Relaxed structures from a DFT study of the aqueous equilibrium [Cu(C3H4N2)(H2O)2]⁺ + C3H4N2 ⇌ [Cu(C3H4N2)2]⁺ + 2 H2O; ligand, in any protonation state: imidazole

They can include metastable forms and fragments. Learned potentials proposed many of the starting structures.

A dissolved species (6 C, 1 Cu, 8 H and 4 N atoms, charge +1, singlet), relaxed in B3LYP-D4 in a continuum of water:
19
pbc="F F F"
Cu 0.009 -0.016 -0.002
C 1.491 1.756 -3.365
C 0.461 1.394 -2.537
N 0.981 0.701 -1.455
C 2.301 0.646 -1.629
N 2.636 1.274 -2.771
H 1.51 2.301 -4.305
H -0.605 1.582 -2.642
H 3.019 0.172 -0.964
C -2.04 -0.901 3.414
C -1.329 -0.047 2.611
N -0.973 -0.718 1.451
C -1.462 -1.953 1.555
N -2.109 -2.092 2.726
H -2.49 -0.77 4.394
H -1.051 0.989 2.785
H -1.364 -2.748 0.818
H -2.571 -2.942 3.044
H 3.585 1.373 -3.13

A dissolved species (6 C, 1 Cu, 10 H, 4 N and 1 O atoms, charge +1, singlet), relaxed in B3LYP-D4 in a continuum of water:
22
pbc="F F F"
Cu 0.036 0.034 -0.095
C 2.346 -1.467 0.974
C 3.711 -1.374 1.066
N 4.047 -0.189 0.45
C 2.919 0.401 0.007
N 1.863 -0.35 0.31
H 1.686 -2.252 1.333
H 4.456 -2.032 1.504
H 2.903 1.353 -0.519
C -3.839 0.758 -1.232
C -2.878 0.026 -0.584
N -1.647 0.634 -0.77
C -1.863 1.713 -1.519
N -3.174 1.815 -1.813
H -4.913 0.623 -1.331
H -2.986 -0.888 -0.005
H -1.112 2.423 -1.858
O -0.914 -1.45 1.669
H 4.988 0.186 0.344
H -3.597 2.555 -2.371
H -0.306 -1.466 2.424
H -1.726 -1.052 2.019

A dissolved species (6 C, 1 Cu, 10 H, 4 N and 1 O atoms, charge +1, singlet), relaxed in B3LYP-D4 in a continuum of water:
22
pbc="F F F"
Cu -0.072 -0.002 -0.009
C 0.768 -3.998 -0.439
C 0.959 -2.772 0.146
N 0.101 -1.855 -0.442
C -0.594 -2.518 -1.363
N -0.214 -3.811 -1.386
H 1.233 -4.965 -0.269
H 1.644 -2.491 0.941
H -1.36 -2.103 -2.014
C -1.935 3.6 0.608
C -1.941 2.244 0.403
N -0.632 1.802 0.282
C 0.146 2.874 0.41
N -0.609 3.972 0.608
H -2.738 4.318 0.75
H -2.785 1.564 0.336
H 1.233 2.892 0.364
O 2.21 0.206 0.974
H 2.815 -0.421 0.547
H -0.251 4.917 0.734
H 2.617 1.073 0.824
H -0.594 -4.525 -2.005

A dissolved species (6 C, 1 Cu, 8 H and 4 N atoms, charge +1, singlet), relaxed in B3LYP-D4 in a continuum of water:
19
pbc="F F F"
Cu -0.012 0.018 -0.009
C -2.837 -2.894 -0.432
C -1.541 -2.449 -0.441
N -1.533 -1.095 -0.141
C -2.801 -0.733 0.045
N -3.609 -1.796 -0.124
H -3.27 -3.874 -0.613
H -0.625 -2.999 -0.639
H -3.156 0.264 0.298
C 2.998 2.632 0.862
C 1.779 2.056 1.113
N 1.519 1.116 0.127
C 2.562 1.126 -0.702
N 3.468 2.03 -0.285
H 3.561 3.398 1.386
H 1.081 2.248 1.923
H 2.686 0.507 -1.588
H -4.624 -1.783 -0.034
H 4.354 2.229 -0.747

A dissolved species with 12 outer waters (6 C, 1 Cu, 32 H, 4 N and 12 O atoms, charge +1, singlet), relaxed in B3LYP-D4 in a continuum of water:
55
pbc="F F F"
Cu -1.775 1.779 -1.088
C 0.545 3.805 -3.771
C -0.61 3.674 -3.041
N -0.582 2.455 -2.383
C 0.57 1.867 -2.715
N 1.268 2.655 -3.549
H 0.906 4.601 -4.416
H -1.446 4.361 -2.943
H 0.917 0.899 -2.365
C -3.655 0.761 2.375
C -3.343 1.693 1.417
N -2.785 1.04 0.328
C -2.769 -0.259 0.632
N -3.287 -0.459 1.854
H -4.099 0.86 3.362
H -3.477 2.772 1.434
H -2.379 -1.056 0.006
H -3.279 -1.379 2.329
H 2.209 2.42 -3.91
O 3.82 1.613 -4.064
H 4.54 1.818 -4.679
H 3.611 0.65 -4.185
O -2.5 -2.925 2.875
H -1.878 -2.592 3.57
H -2.927 -3.732 3.242
O 1.323 -0.901 3.089
H 1.043 -0.164 2.493
H 2.046 -0.535 3.621
O 0.442 1.01 1.338
H -0.386 1.451 1.579
H 1.019 1.713 0.935
O 2.8 -1.199 -1.371
H 1.864 -1.213 -1.018
H 3.269 -1.916 -0.92
O -0.836 -3.298 0.705
H -1.356 -3.766 0.034
H -1.455 -3.184 1.469
O -0.702 -1.875 4.646
H 0.026 -1.476 4.103
H -1.069 -1.138 5.156
O 3.113 -1.006 -4.089
H 2.948 -1.143 -3.123
H 2.258 -1.163 -4.517
O 3.846 1.373 -1.239
H 3.503 0.449 -1.228
H 3.928 1.581 -2.194
O 2.064 2.847 0.187
H 2.701 2.344 -0.387
H 1.55 3.394 -0.426
O 0.287 -1.059 -0.508
H -0.114 -1.832 -0.046
H 0.266 -0.321 0.143
O -3.696 -5.214 3.902
H -3.63 -5.973 3.301
H -4.649 -5.107 4.05

A dissolved species with 12 outer waters (6 C, 1 Cu, 34 H, 4 N and 13 O atoms, charge +1, singlet), relaxed in B3LYP-D4 in a continuum of water:
58
pbc="F F F"
Cu -0.295 0.218 -1.602
C 2.546 0.072 -2.493
C 3.806 0.164 -1.949
N 3.62 0.473 -0.622
C 2.298 0.558 -0.386
N 1.611 0.318 -1.499
H 2.255 -0.148 -3.516
H 4.793 0.041 -2.385
H 1.877 0.791 0.586
C -4.38 0.094 -1.949
C -3.215 -0.087 -1.246
N -2.147 0.258 -2.057
C -2.668 0.64 -3.225
N -4.01 0.552 -3.192
H -5.42 -0.061 -1.676
H -3.072 -0.437 -0.228
H -2.107 0.977 -4.094
O -0.576 -0.696 0.72
H 4.329 0.578 0.112
H -4.65 0.788 -3.977
H 0.133 -1.376 0.782
H -0.236 0.048 1.271
O -2.582 -1.25 2.504
H -1.887 -1.138 1.807
H -2.663 -2.207 2.629
O 4.587 0.715 2.058
H 3.844 0.172 2.432
H 5.341 0.59 2.653
O 0.391 1.137 2.51
H -0.203 0.985 3.282
H 0.609 2.1 2.456
O 3.815 3.303 1.516
H 3.896 3.356 0.551
H 4.097 2.382 1.739
O 1.21 3.724 2.259
H 0.773 4.175 1.52
H 2.147 3.596 1.963
O 1.523 -2.496 1.027
H 1.281 -3.357 1.401
H 2.031 -2.698 0.201
O 2.394 -0.662 2.922
H 1.713 0.043 2.773
H 2.179 -1.343 2.243
O -5.7 1.149 -5.353
H -6.359 1.838 -5.178
H -6.223 0.346 -5.591
O -1.199 0.118 4.523
H -0.485 -0.495 4.813
H -1.735 -0.408 3.886
O 0.957 -1.581 5.117
H 1.563 -1.292 4.392
H 1.433 -1.386 5.938
O 2.867 -3.046 -1.289
H 3.006 -2.229 -1.799
H 3.761 -3.389 -1.134
O -7.106 -1.141 -6.003
H -6.996 -1.829 -5.327
H -6.775 -1.548 -6.819

A dissolved species with 12 outer waters (6 C, 1 Cu, 36 H, 4 N and 14 O atoms, charge +1, singlet), relaxed in B3LYP-D4 in a continuum of water:
61
pbc="F F F"
Cu -0.651 -0.475 1.533
C 1.275 -0.913 3.737
C 2.63 -0.892 3.961
N 3.212 -0.604 2.749
C 2.235 -0.46 1.835
N 1.041 -0.641 2.4
H 0.464 -1.101 4.436
H 3.216 -1.053 4.862
H 2.418 -0.226 0.789
C -3.905 0.397 -0.8
C -3.028 0.671 0.221
N -2.127 -0.374 0.325
C -2.457 -1.254 -0.617
N -3.525 -0.821 -1.313
H -4.748 0.956 -1.198
H -2.977 1.539 0.872
H -1.951 -2.195 -0.819
O 0.344 2.411 0.573
O -1.97 0.254 3.491
H 4.228 -0.509 2.549
H -3.962 -1.336 -2.102
H -0.271 2.574 1.326
H -0.192 2.104 -0.187
H -2.903 -0.041 3.35
H -1.72 -0.055 4.375
O 2.575 3.057 -0.766
H 1.822 2.928 -0.135
H 3.165 3.711 -0.363
O 1.148 3.252 -3.124
H 0.841 4.157 -3.288
H 1.724 3.316 -2.325
O -1.276 2.805 2.767
H -2.087 3.297 2.569
H -1.583 1.914 3.064
O 5.484 -0.735 -0.684
H 4.662 -0.293 -1.026
H 5.375 -1.674 -0.898
O 5.907 -0.401 1.985
H 6.306 0.474 2.106
H 5.783 -0.496 1.005
O 0.806 -0.717 -1.648
H 0.623 -1.048 -0.753
H 0.228 0.084 -1.741
O -0.619 1.572 -1.906
H -1.532 1.59 -2.228
H -0.1 2.211 -2.456
O 3.308 0.525 -1.691
H 3.119 1.416 -1.322
H 2.447 0.049 -1.656
O -4.419 -2.389 -3.471
H -5.221 -2.911 -3.316
H -3.669 -3.032 -3.389
O -4.553 -0.508 2.916
H -4.613 -0.337 1.961
H -4.686 -1.466 2.999
O -2.248 -4.022 -3.18
H -2.209 -4.377 -2.279
H -1.429 -3.471 -3.275
O 0.018 -2.536 -3.558
H -0.053 -2.021 -4.375
H 0.281 -1.881 -2.865
